Relaxed structures from a DFT study of HCl adsorbed on bare amorphous InGaZnO4

They can include metastable forms and reference structures, such as a clean host or a free molecule. Learned potentials proposed many of the starting structures, and made any amorphous part.

A slab (ClGa12H7In12O51Zn12), relaxed in r2SCAN+rVV10 with the first 49 atoms held:
95
Lattice="10.829 0 0 0.3179 10.7511 0 0 0 28" pbc="T T F"
H 6.159 1.301 5.038
H 9.985 6.903 5
O 6.706 1.677 5.732
H 1.831 8.44 5.737
O 10.09 6.826 5.95
H 6.772 5.285 6.134
O 8.868 9.608 6.05
O 2.513 8.651 6.381
H 3.297 10.146 6.561
Zn 3.717 7.121 6.902
Zn 6.086 3.032 7.03
O 6.423 4.947 6.963
O 2.601 5.678 7.016
In 7.698 0.346 7.124
Zn 0.766 6.134 7.088
Ga 9.493 8.29 7.071
O 3.888 10.652 7.162
O 5.386 7.717 7.442
O 4.489 2.702 8.114
O 0.259 7.92 8.051
O 1.716 3.176 8.243
Zn 1.709 9.127 8.236
Ga 4.83 9.322 8.173
O 7.258 2.042 8.269
In 2.622 1.39 8.402
H 9.552 5.044 8.396
O 10.501 5.272 8.447
O 8.415 7.617 8.45
O 6.345 10.305 8.376
In 3.377 4.463 8.578
In 6.727 6.307 8.645
O 9.246 10.389 8.787
O 0.994 0.127 8.881
O 3.435 8.629 9.243
In 5.629 1.426 9.6
O 8.09 4.944 9.619
O 4.987 5.459 9.582
Ga 10.218 0.599 9.681
O 9.913 2.411 9.734
Zn 8.079 2.971 9.749
In 10.23 7.105 9.838
In 7.68 9.351 9.783
In 0.573 3.853 9.89
O 3.678 0.929 10.12
O 2.184 5.177 10.183
Zn 4.381 7.154 10.381
O 6.287 7.765 10.385
O 6.467 2.804 10.964
Zn 2.419 8.977 10.968
O 6.551 0.07 10.998
O 0.612 8.378 10.995
Zn 5.703 4.564 11.238
O 10.43 5.518 11.196
O 8.83 8.295 11.182
Ga 8.691 5.001 11.426
O 9.926 0.285 11.526
O 1.493 2.599 11.483
Ga 2.891 1.343 11.756
O 3.235 7.285 11.942
Ga 7.11 7.513 12.127
Ga 10.227 9.236 12.074
O 2.512 10.456 12.092
In 2.299 5.383 12.217
O 7.133 5.651 12.153
O 9.009 3.414 12.31
O 4.17 4.449 12.445
In 10.64 2.003 12.604
In 6.36 1.137 12.686
O 4.3 1.661 12.95
O 5.802 8.43 13.206
O 8.357 7.783 13.556
Ga 4.726 3.324 13.739
Zn 4.016 7.794 13.702
O 1.178 4.678 13.84
O 6.523 2.889 13.948
O 10.666 9.575 13.866
Zn 2.003 10.322 13.92
O 1.333 1.415 14.044
Ga 8.276 3.403 14.037
O 7.481 10.635 14.215
Zn 9.034 0.12 14.425
O 9.402 1.964 14.398
Ga 7.037 8.873 14.516
O 2.526 8.67 14.622
Zn 0.82 8.064 14.845
O 8.865 4.947 14.88
Cl 4.583 6.085 15.14
Ga 8.581 6.82 15.126
In 1.765 3.001 15.171
Ga 10.752 5.087 15.227
O 3.841 3.217 15.393
O 10.437 6.875 15.523
H 3.996 4.093 15.804
O 7.476 7.946 16.02
O 0.578 3.956 16.449

A slab (ClGa12H7In12O51Zn12), relaxed in r2SCAN+rVV10 with the first 49 atoms held:
95
Lattice="10.829 0 0 0.3179 10.7511 0 0 0 28" pbc="T T F"
H 6.159 1.301 5.038
H 9.985 6.903 5
O 6.706 1.677 5.732
H 1.831 8.44 5.737
O 10.09 6.826 5.95
H 6.772 5.285 6.134
O 8.868 9.608 6.05
O 2.513 8.651 6.381
H 3.297 10.146 6.561
Zn 3.717 7.121 6.902
Zn 6.086 3.032 7.03
O 6.423 4.947 6.963
O 2.601 5.678 7.016
In 7.698 0.346 7.124
Zn 0.766 6.134 7.088
Ga 9.493 8.29 7.071
O 3.888 10.652 7.162
O 5.386 7.717 7.442
O 4.489 2.702 8.114
O 0.259 7.92 8.051
O 1.716 3.176 8.243
Zn 1.709 9.127 8.236
Ga 4.83 9.322 8.173
O 7.258 2.042 8.269
In 2.622 1.39 8.402
H 9.552 5.044 8.396
O 10.501 5.272 8.447
O 8.415 7.617 8.45
O 6.345 10.305 8.376
In 3.377 4.463 8.578
In 6.727 6.307 8.645
O 9.246 10.389 8.787
O 0.994 0.127 8.881
O 3.435 8.629 9.243
In 5.629 1.426 9.6
O 8.09 4.944 9.619
O 4.987 5.459 9.582
Ga 10.218 0.599 9.681
O 9.913 2.411 9.734
Zn 8.079 2.971 9.749
In 10.23 7.105 9.838
In 7.68 9.351 9.783
In 0.573 3.853 9.89
O 3.678 0.929 10.12
O 2.184 5.177 10.183
Zn 4.381 7.154 10.381
O 6.287 7.765 10.385
O 6.467 2.804 10.964
Zn 2.419 8.977 10.968
O 6.542 0.061 11.01
O 0.607 8.425 10.951
O 10.432 5.518 11.203
O 8.823 8.275 11.177
Zn 5.708 4.556 11.265
O 1.482 2.471 11.45
Ga 8.693 4.998 11.421
O 9.939 0.276 11.498
Ga 2.917 1.268 11.788
O 3.256 7.337 11.932
Ga 7.11 7.519 12.136
Ga 10.201 9.23 12.075
In 2.398 5.44 12.203
O 7.149 5.66 12.16
O 9.014 3.396 12.296
O 2.858 10.275 12.268
In 10.596 1.957 12.61
O 4.271 4.589 12.582
In 6.39 1.124 12.71
O 4.333 1.702 12.922
O 5.787 8.421 13.263
Zn 3.884 8.418 13.47
O 8.357 7.818 13.563
Ga 4.731 3.324 13.828
O 1.272 4.71 13.802
O 10.685 9.628 13.787
O 6.535 2.877 13.946
Zn 1.84 10.319 13.943
O 1.298 1.434 14.008
Ga 8.261 3.389 14.012
O 7.571 10.652 14.239
O 9.417 2.02 14.479
Ga 7.072 8.917 14.532
O 2.481 8.699 14.719
Zn 9.122 0.125 14.826
O 8.856 4.975 14.766
Ga 10.729 5.125 14.949
In 2.013 3.017 15.013
Ga 8.597 6.847 15.137
Zn 0.665 8.402 15.25
O 3.883 3.452 15.404
O 10.456 6.827 15.513
H 10.455 2.977 15.904
O 7.377 7.864 15.995
O 0.302 3.664 16.095
Cl 10.483 10.022 16.697

A slab (ClGa12H7In12O51Zn12), relaxed in r2SCAN+rVV10 with the first 49 atoms held:
95
Lattice="10.829 0 0 0.3179 10.7511 0 0 0 28" pbc="T T F"
H 6.159 1.301 5.038
H 9.985 6.903 5
O 6.706 1.677 5.732
H 1.831 8.44 5.737
O 10.09 6.826 5.95
H 6.772 5.285 6.134
O 8.868 9.608 6.05
O 2.513 8.651 6.381
H 3.297 10.146 6.561
Zn 3.717 7.121 6.902
Zn 6.086 3.032 7.03
O 6.423 4.947 6.963
O 2.601 5.678 7.016
In 7.698 0.346 7.124
Zn 0.766 6.134 7.088
Ga 9.493 8.29 7.071
O 3.888 10.652 7.162
O 5.386 7.717 7.442
O 4.489 2.702 8.114
O 0.259 7.92 8.051
O 1.716 3.176 8.243
Zn 1.709 9.127 8.236
Ga 4.83 9.322 8.173
O 7.258 2.042 8.269
In 2.622 1.39 8.402
H 9.552 5.044 8.396
O 10.501 5.272 8.447
O 8.415 7.617 8.45
O 6.345 10.305 8.376
In 3.377 4.463 8.578
In 6.727 6.307 8.645
O 9.246 10.389 8.787
O 0.994 0.127 8.881
O 3.435 8.629 9.243
In 5.629 1.426 9.6
O 8.09 4.944 9.619
O 4.987 5.459 9.582
Ga 10.218 0.599 9.681
O 9.913 2.411 9.734
Zn 8.079 2.971 9.749
In 10.23 7.105 9.838
In 7.68 9.351 9.783
In 0.573 3.853 9.89
O 3.678 0.929 10.12
O 2.184 5.177 10.183
Zn 4.381 7.154 10.381
O 6.287 7.765 10.385
O 6.467 2.804 10.964
Zn 2.419 8.977 10.968
O 0.6 8.458 10.911
O 6.558 0.057 11.019
O 10.428 5.537 11.196
O 8.81 8.292 11.226
Zn 5.688 4.548 11.29
O 1.506 2.45 11.401
Ga 8.699 4.991 11.417
O 9.966 0.311 11.505
Ga 2.932 1.258 11.81
O 3.237 7.313 11.927
Ga 10.233 9.28 12.048
Ga 7.091 7.498 12.1
In 2.371 5.389 12.232
O 7.156 5.658 12.168
O 9.025 3.413 12.297
O 2.891 10.243 12.293
In 10.663 2.014 12.629
O 4.267 4.57 12.607
In 6.453 1.203 12.671
O 4.386 1.679 12.884
O 5.752 8.362 13.282
Zn 3.817 8.462 13.417
O 8.275 7.803 13.607
Ga 4.705 3.277 13.848
O 1.221 4.659 13.792
O 10.694 9.608 13.784
O 6.556 2.91 13.934
O 1.412 1.489 13.978
Ga 8.305 3.368 14.034
Zn 1.867 10.386 13.99
O 7.549 10.68 14.265
O 9.407 1.938 14.368
Ga 7.044 8.976 14.423
Zn 9.143 0.117 14.814
O 8.89 4.926 14.85
O 2.491 8.762 14.765
Ga 8.699 6.757 15.017
In 1.968 3.032 15.229
Ga 10.828 5.043 15.173
Zn 0.685 8.377 15.2
O 3.917 3.315 15.437
O 10.469 6.831 15.498
O 7.418 7.854 15.988
O 0.544 3.858 16.376
Cl 10.185 9.819 16.717
H 7.734 8.268 16.802
